Relaxed surfaces of Cd5Bi3O12 (R-3)

Miller indices refer to the conventional cell with roughly a = 14.8 Å, c = 9.1 Å. A slab's termination, or an adsorbate's site, needn't be the most stable one. Unless it was free, the lattice is the bulk crystal's, which may come from another functional.

A (02-21) slab (12 Bi, 20 Cd and 48 O atoms), relaxed in r2SCAN with the first 32 atoms held:
80
Lattice="10.5416 0 0 -0.069 10.5414 0 0 0 24.8599" pbc="T T F"
O 9.968 3.773 10.822
O 6.506 6.646 10.844
O 4.126 1.015 10.928
O 1.186 9.215 10.901
O 3.752 3.992 10.962
O 6.908 9.807 11.025
O 6.81 3.589 11.244
O 1.582 6.329 11.196
O 9.485 6.678 11.199
O 9.128 1.135 11.322
O 4.074 8.917 11.277
O 1.494 1.509 11.789
Bi 2.667 10.37 12.135
Cd 7.808 5.297 12.186
Cd 5.112 2.698 12.302
Bi 0.347 7.803 12.359
Bi 10.333 2.533 12.501
Cd 5.568 7.638 12.558
Cd 2.872 5.039 12.673
Bi 7.943 10.507 12.725
O 9.186 8.827 13.071
O 1.552 9.2 13.538
O 6.606 1.419 13.583
O 3.869 6.746 13.616
O 1.195 3.658 13.661
O 9.097 4.006 13.664
O 3.772 0.529 13.835
O 6.928 6.344 13.898
O 6.553 9.321 13.932
O 9.494 1.121 13.959
O 4.174 3.69 14.016
O 0.711 6.563 14.038
Bi 4.719 8.442 7.107
Bi 2.757 5.267 7.356
O 8.646 2.053 7.769
Cd 0.105 2.402 7.852
Cd 7.952 0.048 7.99
O 4.148 6.798 8.189
O 4.114 4.047 8.261
O 6.31 8.877 8.339
O 1.391 6.684 8.426
O 1.266 4.09 8.514
O 8.686 5.798 8.541
O 3.691 9.583 8.501
O 7.73 4.894 8.564
O 1.584 1.166 8.661
O 9.223 9.202 8.84
O 6.205 1.168 8.875
Cd 2.896 2.588 9.586
Cd 0.091 0.065 9.701
Cd 7.838 2.669 9.674
Cd 5.395 5.001 9.845
Bi 0.176 5.502 9.761
Cd 2.684 7.848 9.758
Cd 7.931 7.874 9.856
Bi 5.227 10.214 9.851
Bi 5.453 0.121 15.008
Cd 2.748 2.462 15.004
Cd 5.285 5.335 15.014
Cd 7.995 2.488 15.102
Bi 10.503 4.833 15.099
Cd 2.842 7.666 15.186
Cd 0.047 10.27 15.158
Cd 7.784 7.748 15.274
O 1.457 1.133 16.02
O 4.474 9.168 15.985
O 9.096 9.169 16.199
O 1.994 4.538 16.319
O 2.95 5.442 16.296
O 9.413 6.246 16.345
O 6.989 0.753 16.359
O 9.289 3.652 16.434
O 4.369 1.459 16.521
O 6.566 6.288 16.599
O 6.532 3.538 16.671
Cd 2.727 10.287 16.87
Cd 0.033 7.934 17.008
O 2.034 8.282 17.091
Bi 7.923 5.069 17.504
Bi 5.961 1.893 17.753

A (4-2-23) slab (30 Bi, 50 Cd and 120 O atoms), relaxed in r2SCAN:
200
Lattice="10.5416 0 0 -0.069 23.5098 0 0 0 29.3666" pbc="T T F"
O 8.52 17.037 7.251
Bi 10.16 18.98 7.583
O 9.108 20.722 8.009
O 1.152 20.114 8.563
Bi 0.126 22.059 8.964
O 6.599 12.334 9.102
O 9.063 6.743 9.154
Bi 8.08 16.793 9.153
O 9.161 0.442 9.327
O 6.615 18.377 9.297
Cd 5.134 10.925 9.405
O 9.487 18.364 9.527
O 3.349 0.653 9.575
Cd 7.759 5.168 9.575
O 1.678 6.58 9.57
Cd 7.917 20.084 9.832
O 6.128 6.69 9.943
Bi 4.892 2.3 9.999
Cd 7.88 8.276 10.018
Cd 2.449 8.383 10.001
O 3.618 17.539 10.044
Cd 2.492 19.492 10.108
Cd 9.985 2.21 10.193
O 3.335 10.233 10.183
Cd 5.738 13.963 10.179
O 9.293 15.652 10.309
O 6.439 21.711 10.32
O 6.48 16.03 10.447
O 3.737 4.266 10.547
O 9.597 9.898 10.528
O 6.337 3.953 10.714
Cd -0.006 5.995 10.657
O 6.546 9.778 10.708
O 9.362 21.657 10.727
O 1.628 21.927 10.685
O 6.696 1.34 10.798
O 9.316 4.101 10.779
Cd 7.911 11.567 10.837
Bi 7.88 23.254 10.886
Bi 5.366 17.857 10.959
Bi 5.128 5.613 11.335
O 3.956 13.653 11.336
Bi 2.714 0.094 11.395
Cd -0.009 17.253 11.389
O 1.215 1.856 11.534
Cd 2.651 11.839 11.529
O 4.18 19.68 11.64
O 3.923 7.393 11.658
O 1.058 19.1 11.671
O 7.033 13.308 11.921
O 6.81 19.234 11.939
O 4.056 1.753 11.954
O 8.941 7.519 12.009
O 1.115 13.38 12.11
O 9.1 1.062 12.199
O 1.305 8.128 12.166
Cd 4.977 9.375 12.172
Cd 2.735 15.119 12.22
Cd 8.03 15.173 12.232
Bi 5.622 21.073 12.215
Cd 7.806 3.247 12.277
Cd 2.621 3.531 12.289
Bi 10.156 9.37 12.392
Cd 0.311 21.021 12.459
O 4.085 22.492 12.567
O 1.107 5.279 12.694
O 4.813 16.759 12.706
O 6.968 22.665 12.728
O 6.737 5.7 12.834
O 9.07 11.288 12.877
O 8.921 17.01 12.876
O 1.49 16.603 13.006
O 1.099 10.712 13.116
O 4.116 11.131 13.103
O 1.402 23.271 13.13
Cd 5.295 12.96 13.19
O 3.985 5.223 13.252
Bi 2.598 6.866 13.28
Cd 2.424 18.595 13.322
Bi 0.209 1.422 13.438
Cd 5.431 0.876 13.656
Bi 0.103 12.565 13.652
Bi 7.896 7.154 13.781
O 6.527 8.849 13.822
Cd 8.191 18.822 13.774
O 6.454 2.803 13.876
O 9.43 14.288 13.898
O 9.234 20.736 13.911
O 9.511 3.115 13.994
O 1.686 20.452 14.214
O 1.632 2.85 14.291
O 3.707 8.329 14.33
O 9.417 8.75 14.322
O 3.929 14.596 14.281
O 6.001 20.676 14.29
O 6.847 15.148 14.47
Cd 10.389 16.424 14.536
Bi 0.311 4.66 14.627
Cd 2.739 10.519 14.683
Cd 8.01 10.519 14.683
Bi 5.166 16.379 14.739
Cd 2.704 22.274 14.683
Cd 7.975 22.274 14.683
Cd 5.631 4.615 14.831
O 9.173 5.891 14.897
O 6.602 12.289 15.045
O 1.77 12.71 15.037
O 10.019 0.363 15.076
O 1.549 6.443 15.086
O 3.846 18.189 15.076
O 3.792 0.587 15.153
O 6.509 17.924 15.373
O 6.785 0.303 15.456
O 6.589 6.751 15.469
O 9.493 12.19 15.545
O 9.565 18.236 15.49
Cd 7.829 2.217 15.593
Bi 8.123 13.885 15.586
Bi 5.375 8.474 15.715
Cd 0.047 20.163 15.711
Bi 5.269 19.617 15.929
Cd 3.054 2.444 16.044
Bi 2.88 14.173 16.087
O 1.493 15.816 16.115
Cd 0.183 8.079 16.176
O 4.007 21.277 16.236
O 1.361 9.908 16.263
O 4.379 10.327 16.251
O 3.988 4.436 16.361
O 7.099 4.029 16.49
O 6.95 9.751 16.49
O 9.282 15.339 16.533
O 8.983 21.884 16.639
O 0.665 4.28 16.661
O 4.371 15.76 16.673
O 1.323 22.056 16.8
Cd 5.167 0.018 16.908
Bi 5.864 11.669 16.975
Cd 2.743 5.92 17.146
Cd 7.99 5.866 17.135
Cd 2.857 17.508 17.078
Cd 8.214 17.792 17.09
Cd 0.501 11.664 17.195
O 4.173 12.911 17.201
O 6.92 19.977 17.167
Bi 10.328 23.475 17.152
O 4.363 7.658 17.257
O 9.209 1.805 17.427
O 8.986 7.731 17.446
O 7.079 13.52 17.358
O 1.422 19.286 17.413
O 1.298 1.359 17.727
O 4.42 1.939 17.696
O 1.555 13.646 17.709
Cd 2.827 9.2 17.838
O 4.263 19.183 17.833
Cd 5.487 3.785 17.978
O 1.522 7.386 18.03
Bi 0.35 15.425 18.031
Bi 2.764 20.945 17.972
Bi 0.112 3.182 18.408
Cd 8.109 9.472 18.53
Bi 8.071 21.295 18.48
O 6.703 16.938 18.588
O 9.324 19.699 18.569
O 6.589 22.892 18.639
O 9.473 11.261 18.659
Cd 5.484 15.044 18.71
O 9.683 17.086 18.652
O 3.781 22.622 18.682
O 6.423 11.141 18.838
O 1.741 16.773 18.82
O 9.54 5.009 18.919
O 9.512 22.838 19.047
O 6.726 5.387 19.057
Cd 10.281 7.076 19.187
O 2.143 10.806 19.184
Cd 6.034 18.829 19.174
Cd 2.985 1.547 19.259
O 1.86 3.5 19.323
Cd 8.14 12.763 19.349
Cd 3.029 12.656 19.366
O 9.892 14.349 19.424
Bi 0.586 18.738 19.368
Cd 8.102 0.955 19.535
O 6.532 2.675 19.84
O 3.8 14.459 19.797
Cd 8.261 15.871 19.791
O 2.129 20.386 19.791
Cd 0.344 10.114 19.961
O 6.859 20.597 20.04
O 9.405 2.662 20.069
Bi 7.939 4.245 20.214
O 6.956 14.296 20.213
O 9.42 8.705 20.265
Bi 5.283 22.489 20.402
O 4.326 0.925 20.803
O 6.912 0.317 21.358
Bi 5.86 2.059 21.784
O 7.5 4.002 22.115
